Relaxed structures: FrOsF6

Biaxial strain was applied to FrOsF6 in the (10-10) plane. Positive strain is tensile. Indices refer to the conventional cell of the ordered crystal (R-3m). The atoms and the rest of the lattice relaxed, so that the only stress is the imposed one.

FrOsF6 (R-3m), spin-polarized, relaxed in PBEsol:
{"group": "R-3m", "cell": {"a": 8.182, "c": 8.171}, "sites": [["F", "18h", 0.108, 0.2159, 0.636], ["Fr", "3a", 0, 0, 0], ["Os", "3b", 0, 0, 0.5]]}

FrOsF6 (R-3m), spin-polarized, relaxed in r2SCAN:
{"group": "R-3m", "cell": {"a": 8.153, "c": 8.189}, "sites": [["F", "18h", 0.1083, 0.2165, 0.6356], ["Fr", "3a", 0, 0, 0], ["Os", "3b", 0, 0, 0.5]]}

FrOsF6 (R-3m), spin-polarized, relaxed in r2SCAN+D3(BJ)-ATM:
{"group": "R-3m", "cell": {"a": 8.107, "c": 8.128}, "sites": [["F", "18h", 0.1088, 0.2177, 0.6366], ["Fr", "3a", 0, 0, 0], ["Os", "3b", 0, 0, 0.5]]}

FrOsF6 (R-3m), spin-polarized, relaxed in r2SCANh:
{"group": "R-3m", "cell": {"a": 8.144, "c": 8.196}, "sites": [["F", "18h", 0.1079, 0.2159, 0.6349], ["Fr", "3a", 0, 0, 0], ["Os", "3b", 0, 0, 0.5]]}

FrOsF6 (R-3m), -2% biaxial strain in the (10-10) plane, spin-polarized, relaxed in HSE06:
{"group": "C2/m", "cell": {"a": 7.339, "b": 8.11, "c": 5.58, "beta": 101.76}, "sites": [["F", "4i", 0.2374, 0.5, 0.4224], ["F", "8j", 0.0818, 0.3377, 0.7382], ["Fr", "2a", 0, 0, 0], ["Os", "2d", 0, 0.5, 0.5]]}

FrOsF6 (R-3m), -2% biaxial strain in the (10-10) plane, spin-polarized, relaxed in PBEsol:
{"group": "C2/m", "cell": {"a": 7.145, "b": 8.018, "c": 5.483, "beta": 102.51}, "sites": [["F", "4i", 0.2455, 0.5, 0.4237], ["F", "8j", 0.0855, 0.335, 0.745], ["Fr", "2a", 0, 0, 0], ["Os", "2d", 0, 0.5, 0.5]]}

FrOsF6 (R-3m), -2% biaxial strain in the (10-10) plane, spin-polarized, relaxed in r2SCAN:
{"group": "C2/m", "cell": {"a": 7.141, "b": 7.987, "c": 5.485, "beta": 102.23}, "sites": [["F", "4i", 0.2454, 0.5, 0.4225], ["F", "8j", 0.0849, 0.3344, 0.7444], ["Fr", "2a", 0, 0, 0], ["Os", "2d", 0, 0.5, 0.5]]}

FrOsF6 (R-3m), -2% biaxial strain in the (10-10) plane, spin-polarized, relaxed in r2SCAN+D3(BJ)-ATM:
{"group": "C2/m", "cell": {"a": 7.065, "b": 7.942, "c": 5.469, "beta": 102.21}, "sites": [["F", "4i", 0.2482, 0.5, 0.423], ["F", "8j", 0.0852, 0.3336, 0.7452], ["Fr", "2a", 0, 0, 0], ["Os", "2d", 0, 0.5, 0.5]]}

FrOsF6 (R-3m), -2% biaxial strain in the (10-10) plane, spin-polarized, relaxed in r2SCANh:
{"group": "C2/m", "cell": {"a": 7.13, "b": 7.982, "c": 5.487, "beta": 102.12}, "sites": [["F", "4i", 0.2448, 0.5, 0.4227], ["F", "8j", 0.0844, 0.335, 0.7432], ["Fr", "2a", 0, 0, 0], ["Os", "2d", 0, 0.5, 0.5]]}

FrOsF6 (R-3m), -1% biaxial strain in the (10-10) plane, spin-polarized, relaxed in HSE06:
{"group": "C2/m", "cell": {"a": 7.346, "b": 8.193, "c": 5.547, "beta": 100.63}, "sites": [["F", "4i", 0.2377, 0.5, 0.4199], ["F", "8j", 0.0794, 0.3392, 0.7379], ["Fr", "2a", 0, 0, 0], ["Os", "2d", 0, 0.5, 0.5]]}

FrOsF6 (R-3m), -1% biaxial strain in the (10-10) plane, spin-polarized, relaxed in PBEsol:
{"group": "C2/m", "cell": {"a": 7.176, "b": 8.1, "c": 5.462, "beta": 101.68}, "sites": [["F", "4i", 0.2449, 0.5, 0.4217], ["F", "8j", 0.0838, 0.3364, 0.7444], ["Fr", "2a", 0, 0, 0], ["Os", "2d", 0, 0.5, 0.5]]}

FrOsF6 (R-3m), -1% biaxial strain in the (10-10) plane, spin-polarized, relaxed in r2SCAN:
{"group": "C2/m", "cell": {"a": 7.174, "b": 8.069, "c": 5.46, "beta": 101.4}, "sites": [["F", "4i", 0.2447, 0.5, 0.4205], ["F", "8j", 0.0832, 0.3359, 0.7439], ["Fr", "2a", 0, 0, 0], ["Os", "2d", 0, 0.5, 0.5]]}

FrOsF6 (R-3m), -1% biaxial strain in the (10-10) plane, spin-polarized, relaxed in r2SCAN+D3(BJ)-ATM:
{"group": "C2/m", "cell": {"a": 7.11, "b": 8.023, "c": 5.436, "beta": 101.44}, "sites": [["F", "4i", 0.2469, 0.5, 0.4208], ["F", "8j", 0.0837, 0.3352, 0.7454], ["Fr", "2a", 0, 0, 0], ["Os", "2d", 0, 0.5, 0.5]]}

FrOsF6 (R-3m), -1% biaxial strain in the (10-10) plane, spin-polarized, relaxed in r2SCANh:
{"group": "C2/m", "cell": {"a": 7.165, "b": 8.064, "c": 5.46, "beta": 101.28}, "sites": [["F", "4i", 0.244, 0.5, 0.4207], ["F", "8j", 0.0826, 0.3366, 0.743], ["Fr", "2a", 0, 0, 0], ["Os", "2d", 0, 0.5, 0.5]]}

FrOsF6 (R-3m), +1% biaxial strain in the (10-10) plane, spin-polarized, relaxed in HSE06:
{"group": "C2/m", "cell": {"a": 7.394, "b": 8.358, "c": 5.53, "beta": 98.93}, "sites": [["F", "4i", 0.2371, 0.5, 0.4165], ["F", "8j", 0.0756, 0.3422, 0.7364], ["Fr", "2a", 0, 0, 0], ["Os", "2d", 0, 0.5, 0.5]]}

FrOsF6 (R-3m), +2% biaxial strain in the (10-10) plane, spin-polarized, relaxed in HSE06:
{"group": "C2/m", "cell": {"a": 7.415, "b": 8.441, "c": 5.524, "beta": 98.08}, "sites": [["F", "4i", 0.2369, 0.5, 0.415], ["F", "8j", 0.0736, 0.3436, 0.7355], ["Fr", "2a", 0, 0, 0], ["Os", "2d", 0, 0.5, 0.5]]}

FrOsF6 (R-3m), +2% biaxial strain in the (10-10) plane, spin-polarized, relaxed in PBEsol:
{"group": "C2/m", "cell": {"a": 7.268, "b": 8.346, "c": 5.434, "beta": 99.38}, "sites": [["F", "4i", 0.2431, 0.5, 0.4177], ["F", "8j", 0.0781, 0.341, 0.7426], ["Fr", "2a", 0, 0, 0], ["Os", "2d", 0, 0.5, 0.5]]}

FrOsF6 (R-3m), +2% biaxial strain in the (10-10) plane, spin-polarized, relaxed in r2SCAN:
{"group": "C2/m", "cell": {"a": 7.275, "b": 8.313, "c": 5.421, "beta": 99.1}, "sites": [["F", "4i", 0.2428, 0.5, 0.4168], ["F", "8j", 0.0774, 0.3405, 0.7427], ["Fr", "2a", 0, 0, 0], ["Os", "2d", 0, 0.5, 0.5]]}

FrOsF6 (R-3m), +2% biaxial strain in the (10-10) plane, spin-polarized, relaxed in r2SCAN+D3(BJ)-ATM:
{"group": "C2/m", "cell": {"a": 7.241, "b": 8.266, "c": 5.376, "beta": 99.29}, "sites": [["F", "4i", 0.244, 0.5, 0.4173], ["F", "8j", 0.0778, 0.3396, 0.7449], ["Fr", "2a", 0, 0, 0], ["Os", "2d", 0, 0.5, 0.5]]}

FrOsF6 (R-3m), +2% biaxial strain in the (10-10) plane, spin-polarized, relaxed in r2SCANh:
{"group": "C2/m", "cell": {"a": 7.28, "b": 8.308, "c": 5.415, "beta": 99.07}, "sites": [["F", "4i", 0.2417, 0.5, 0.4172], ["F", "8j", 0.0767, 0.341, 0.7419], ["Fr", "2a", 0, 0, 0], ["Os", "2d", 0, 0.5, 0.5]]}

FrOsF6 (R-3m), +2% biaxial strain in the (10-10) plane, other dimensions held, spin-polarized, relaxed in HSE06:
{"group": "C2/m", "cell": {"a": 7.464, "b": 8.441, "c": 5.572, "beta": 98.83}, "sites": [["F", "4i", 0.2349, 0.5, 0.4167], ["F", "8j", 0.0747, 0.3436, 0.7344], ["Fr", "2a", 0, 0, 0], ["Os", "2d", 0, 0.5, 0.5]]}

FrOsF6 (R-3m), +2% biaxial strain in the (10-10) plane, other dimensions held, spin-polarized, relaxed in PBEsol:
{"group": "C2/m", "cell": {"a": 7.293, "b": 8.346, "c": 5.48, "beta": 99.91}, "sites": [["F", "4i", 0.2419, 0.5, 0.4188], ["F", "8j", 0.0789, 0.3411, 0.7413], ["Fr", "2a", 0, 0, 0], ["Os", "2d", 0, 0.5, 0.5]]}

FrOsF6 (R-3m), +2% biaxial strain in the (10-10) plane, other dimensions held, spin-polarized, relaxed in r2SCAN:
{"group": "C2/m", "cell": {"a": 7.293, "b": 8.313, "c": 5.468, "beta": 99.55}, "sites": [["F", "4i", 0.2418, 0.5, 0.4178], ["F", "8j", 0.0781, 0.3405, 0.7412], ["Fr", "2a", 0, 0, 0], ["Os", "2d", 0, 0.5, 0.5]]}

FrOsF6 (R-3m), +2% biaxial strain in the (10-10) plane, other dimensions held, spin-polarized, relaxed in r2SCAN+D3(BJ)-ATM:
{"group": "C2/m", "cell": {"a": 7.242, "b": 8.266, "c": 5.434, "beta": 99.67}, "sites": [["F", "4i", 0.2436, 0.5, 0.4181], ["F", "8j", 0.0787, 0.3396, 0.7429], ["Fr", "2a", 0, 0, 0], ["Os", "2d", 0, 0.5, 0.5]]}

FrOsF6 (R-3m), +2% biaxial strain in the (10-10) plane, other dimensions held, spin-polarized, relaxed in r2SCANh:
{"group": "C2/m", "cell": {"a": 7.292, "b": 8.308, "c": 5.466, "beta": 99.5}, "sites": [["F", "4i", 0.2408, 0.5, 0.4178], ["F", "8j", 0.0776, 0.341, 0.7403], ["Fr", "2a", 0, 0, 0], ["Os", "2d", 0, 0.5, 0.5]]}
